Relaxed structures: P-62m Pd2Si(10-10) on I41md TaP(001)

1 cell of Pd2Si(10-10) on 2 of TaP(001), with [0001] along [010]; the film is strained by +2.6% and −5.0% in the plane and +1.9% along its normal. The learned potential PET-MAD placed the film on the substrate, for up to three pairs of terminations. DFT then relaxed up to 6 Å on each side of the interface, with the rest of the substrate held and the rest of the film rigid, and the same atoms of each slab alone.

The interface (10 P, 18 Pd, 9 Si and 10 Ta atoms), relaxed in r2SCAN+rVV10:
47
Lattice="3.3177 0 0 0 6.6354 0 0 0 43.2" pbc="T T F"
P 1.663 1.647 6.86
P 1.663 4.965 6.86
Ta 0.007 3.304 7.775
Ta 0.007 6.622 7.775
P 0.003 1.648 9.713
P 0.003 4.966 9.713
Ta 1.66 3.307 10.68
Ta 1.66 6.625 10.68
P 0 0 12.555
P 0 3.318 12.555
Ta 1.659 1.659 13.499
Ta 1.659 4.976 13.499
P 1.658 0.005 15.388
P 1.658 3.312 15.394
Ta 3.317 1.653 16.341
Ta 3.317 4.988 16.342
P 1.658 1.647 18.244
P 1.658 5.004 18.239
Ta 3.317 3.33 19.087
Ta 3.317 6.63 19.232
Pd 1.658 2.055 20.927
Si 1.658 6.172 21.347
Pd 3.316 4.33 21.509
Pd 3.317 0.843 22.812
Si 1.661 2.914 23.16
Pd 1.658 5.306 23.604
Pd 1.658 1.357 25.041
Pd 3.317 3.595 25.094
Si 3.317 6.231 25.083
Pd 1.658 5.327 26.582
Si 1.657 2.902 26.955
Pd 3.317 0.884 27.289
Pd 3.317 4.202 28.526
Si 1.658 6.218 28.86
Pd 1.659 2.012 29.232
Pd 3.317 0.285 30.76
Si 0 2.899 30.761
Pd 1.658 4.67 30.761
Pd 1.658 2.002 32.288
Si 1.661 6.206 32.633
Pd 3.316 4.178 32.967
Pd 3.317 0.827 34.182
Si 1.657 2.819 34.581
Pd 1.658 5.299 34.889
Pd 3.315 3.515 36.18
Si 0 6.081 36.416
Pd 1.658 1.162 36.452

The strained slab of P-62m Pd2Si(10-10) alone (18 Pd and 9 Si atoms), relaxed in r2SCAN+rVV10:
27
Lattice="3.3177 0 0 0 6.6354 0 0 0 28.8" pbc="T T F"
Pd 1.656 2.09 6.671
Si 1.658 6.31 7.025
Pd 3.315 4.475 7.169
Pd 3.315 0.872 8.53
Si 1.662 2.943 8.813
Pd 1.657 5.325 9.273
Pd 1.657 1.39 10.745
Pd 3.316 3.617 10.742
Si 3.316 6.249 10.754
Pd 1.657 5.344 12.263
Si 1.657 2.919 12.636
Pd 3.316 0.901 12.97
Pd 3.316 4.22 14.207
Si 1.657 6.236 14.541
Pd 1.658 2.029 14.913
Pd 3.316 0.303 16.441
Si 3.317 2.916 16.442
Pd 1.658 4.688 16.442
Pd 1.657 2.02 17.969
Si 1.66 6.223 18.314
Pd 3.315 4.195 18.648
Pd 3.316 0.844 19.864
Si 1.657 2.837 20.262
Pd 1.657 5.316 20.57
Pd 3.314 3.533 21.861
Pd 1.657 1.18 22.133
Si 3.317 6.099 22.097

The interface (10 P, 18 Pd, 9 Si and 10 Ta atoms), relaxed in r2SCAN+rVV10:
47
Lattice="3.3177 0 0 0 6.6354 0 0 0 43.2" pbc="T T F"
P 1.663 1.647 6.714
P 1.663 4.965 6.714
Ta 0.007 3.304 7.628
Ta 0.007 6.622 7.628
P 0.003 1.648 9.567
P 0.003 4.966 9.567
Ta 1.66 3.307 10.534
Ta 1.66 6.625 10.534
P 0 0 12.409
P 0 3.318 12.409
Ta 1.659 1.659 13.352
Ta 1.659 4.976 13.352
P 1.657 0.003 15.242
P 1.657 3.317 15.238
Ta 3.316 1.665 16.18
Ta 3.316 4.969 16.197
P 1.657 1.665 18.089
P 1.657 4.954 18.096
Ta 3.316 0.019 18.96
Ta 3.316 3.29 19.071
Pd 1.655 1.157 21.022
Si 1.655 3.764 21.154
Pd 3.314 5.481 21.26
Pd 3.314 2.793 22.603
Si 3.316 0.434 23.033
Pd 1.655 4.895 23.477
Pd 1.655 1.694 24.559
Si 3.314 3.724 24.925
Pd 3.314 6.176 25.294
Si 1.655 0.428 26.804
Pd 3.314 2.2 26.804
Pd 1.654 4.45 26.803
Pd 3.313 6.174 28.331
Si 3.312 3.749 28.705
Pd 1.654 1.731 29.039
Pd 1.654 5.049 30.275
Si 3.313 0.43 30.609
Pd 3.314 2.859 30.982
Pd 1.654 1.129 32.484
Si 1.655 3.776 32.465
Pd 3.314 5.55 32.521
Pd 3.313 2.837 33.948
Si 0.003 0.445 34.452
Pd 1.653 4.986 34.712
Pd 1.656 1.885 35.98
Si 3.315 3.788 36.18
Pd 3.312 6.176 36.588

The strained slab of P-62m Pd2Si(10-10) alone (18 Pd and 9 Si atoms), relaxed in r2SCAN+rVV10:
27
Lattice="3.3177 0 0 0 6.6354 0 0 0 28.8" pbc="T T F"
Pd 3.308 5.313 6.612
Si 1.649 3.591 6.707
Pd 1.65 1.046 6.963
Pd 3.308 2.84 8.236
Si 3.309 0.325 8.534
Pd 1.649 5.002 8.89
Pd 1.649 1.686 10.133
Si 3.308 3.742 10.487
Pd 3.308 6.156 10.831
Si 1.649 0.424 12.352
Pd 3.308 2.195 12.352
Pd 1.649 4.446 12.351
Pd 3.307 6.17 13.88
Si 3.307 3.744 14.253
Pd 1.648 1.726 14.587
Pd 1.649 5.045 15.824
Si 3.307 0.425 16.158
Pd 3.308 2.854 16.53
Pd 1.649 1.125 18.032
Si 1.649 3.771 18.013
Pd 3.308 5.545 18.069
Pd 3.307 2.833 19.496
Si 3.315 0.44 20.001
Pd 1.647 4.982 20.26
Pd 1.65 1.881 21.529
Si 3.309 3.784 21.729
Pd 3.306 6.171 22.136

The interface (10 P, 18 Pd, 9 Si and 10 Ta atoms), relaxed in r2SCAN+rVV10:
47
Lattice="3.3177 0 0 0 6.6354 0 0 0 43.2" pbc="T T F"
P 1.663 1.647 6.717
P 1.663 4.965 6.717
Ta 0.007 3.304 7.632
Ta 0.007 6.622 7.632
P 0.003 1.648 9.571
P 0.003 4.966 9.571
Ta 1.66 3.307 10.538
Ta 1.66 6.625 10.538
P 0 0 12.413
P 0 3.318 12.413
Ta 1.659 1.659 13.356
Ta 1.659 4.976 13.356
P 1.657 0.005 15.245
P 1.657 3.314 15.241
Ta 3.316 1.666 16.211
Ta 3.316 4.973 16.168
P 1.656 1.689 18.118
P 1.656 4.973 18.069
Ta 3.315 6.597 18.969
Ta 3.315 3.384 19.068
Pd 3.312 1.242 21.16
Si 1.653 2.965 21.238
Pd 1.653 5.437 21.174
Pd 3.312 3.733 22.955
Si 3.311 6.221 23.001
Pd 1.653 1.414 23.301
Pd 1.652 5.34 24.559
Si 1.65 2.984 25.053
Pd 3.311 0.795 25.436
Pd 3.311 4.267 26.565
Si 1.651 6.283 26.899
Pd 1.653 2.076 27.272
Pd 3.311 0.35 28.8
Si 3.311 2.963 28.8
Pd 1.652 4.735 28.801
Pd 1.651 2.074 30.328
Si 1.651 6.284 30.701
Pd 3.311 4.266 31.035
Pd 3.31 0.879 32.195
Si 1.656 2.972 32.572
Pd 1.651 5.381 32.984
Pd 1.651 1.359 34.374
Pd 3.309 3.69 34.507
Si 3.309 6.231 34.589
Pd 1.65 5.392 36.109
Si 1.651 2.964 36.263
Pd 3.308 1.262 36.581

The strained slab of P-62m Pd2Si(10-10) alone (18 Pd and 9 Si atoms), relaxed in r2SCAN+rVV10:
27
Lattice="3.3177 0 0 0 6.6354 0 0 0 28.8" pbc="T T F"
Pd 3.308 1.32 6.64
Si 1.65 3.008 6.913
Pd 1.649 5.433 7.12
Si 3.308 6.282 8.617
Pd 3.308 3.698 8.689
Pd 1.65 1.401 8.832
Pd 1.65 5.38 10.192
Si 1.651 2.984 10.632
Pd 3.309 0.849 11.011
Pd 3.308 4.286 12.161
Si 1.649 6.302 12.495
Pd 1.651 2.095 12.868
Pd 3.308 0.369 14.396
Si 3.309 2.982 14.396
Pd 1.65 4.754 14.397
Pd 1.649 2.093 15.924
Si 1.649 6.303 16.298
Pd 3.308 4.285 16.631
Pd 3.308 0.898 17.791
Si 1.654 2.991 18.169
Pd 1.649 5.401 18.58
Pd 1.648 1.379 19.97
Pd 3.307 3.709 20.103
Si 3.307 6.251 20.185
Pd 1.648 5.412 21.705
Si 1.649 2.984 21.86
Pd 3.305 1.281 22.177
